Relaxed structures: CrNi4

Films of CrNi4 were cut with (100), (110) or (101) faces. Each has the bulk's composition, and bare surfaces. Indices refer to the conventional cell of the ordered crystal (I4/m). On the cubic axes of the simpler crystal in which Cr and Ni aren't told apart, (100) is of the type {310}, (110) is of the type {210} and (101) is of the type {531}. The in-plane lattice was held at the bulk's, and all atoms relaxed.

The (100) surface of CrNi4 (I4/m), 8.3 Å film, relaxed in r2SCAN (VASP) (doubtful):
15
Lattice="3.4406 0 0 0 5.52 0 0 0 20.7372" pbc="T T F"
Ni 1.72 4.978 6.604
Ni 0 1.157 7.125
Cr 1.72 2.777 7.654
Ni 0 4.394 8.097
Ni 1.72 0.567 8.751
Ni 0 2.221 9.235
Ni 1.72 3.888 9.792
Cr 0 0 10.369
Ni 1.72 1.632 10.945
Ni 0 3.299 11.502
Ni 1.72 4.953 11.986
Ni 0 1.125 12.64
Cr 1.72 2.743 13.083
Ni 0 4.363 13.613
Ni 1.72 0.542 14.133

The (100) surface of CrNi4 (I4/m), 8.3 Å film, relaxed in PBEsol (VASP) (doubtful):
15
Lattice="3.4337 0 0 0 5.5049 0 0 0 20.7372" pbc="T T F"
Ni 1.717 4.947 6.618
Ni 0 1.148 7.128
Cr 1.717 2.766 7.666
Ni 0 4.382 8.114
Ni 1.717 0.565 8.75
Ni 0 2.212 9.236
Ni 1.717 3.877 9.799
Cr 0 0 10.369
Ni 1.717 1.628 10.938
Ni 0 3.292 11.501
Ni 1.717 4.94 11.987
Ni 0 1.123 12.624
Cr 1.717 2.739 13.071
Ni 0 4.357 13.609
Ni 1.717 0.558 14.119

The (101) surface of CrNi4 (I4/m), 8.7 Å film, relaxed in r2SCAN (VASP):
15
Lattice="4.2655 0.0004 0 -0.6942 4.2086 0 0 0 21.1515" pbc="T T F"
Ni 2.226 3.209 6.583
Ni 0.75 0.111 7.12
Cr 2.871 1.147 7.724
Ni 0.732 2.255 8.165
Ni 2.884 3.304 8.841
Ni 1.481 0.22 9.414
Ni 3.609 1.293 9.977
Cr 1.487 2.358 10.576
Ni 3.631 3.423 11.174
Ni 2.187 0.287 11.737
Ni 0.09 1.412 12.311
Ni 2.243 2.461 12.986
Cr 0.104 3.569 13.427
Ni 2.918 0.396 14.032
Ni 0.749 1.506 14.569

The (101) surface of CrNi4 (I4/m), 8.7 Å film, relaxed in PBEsol (VASP):
15
Lattice="4.2543 0 0 -0.6928 4.1975 0 0 0 21.1515" pbc="T T F"
Ni 2.213 3.202 6.594
Ni 0.743 0.115 7.127
Cr 2.86 1.146 7.728
Ni 0.729 2.251 8.179
Ni 2.877 3.297 8.845
Ni 1.477 0.22 9.417
Ni 3.598 1.29 9.98
Cr 1.483 2.351 10.576
Ni 3.622 3.413 11.171
Ni 2.182 0.285 11.734
Ni 0.089 1.406 12.306
Ni 2.237 2.451 12.972
Cr 0.106 3.556 13.423
Ni 2.916 0.39 14.024
Ni 0.753 1.501 14.557
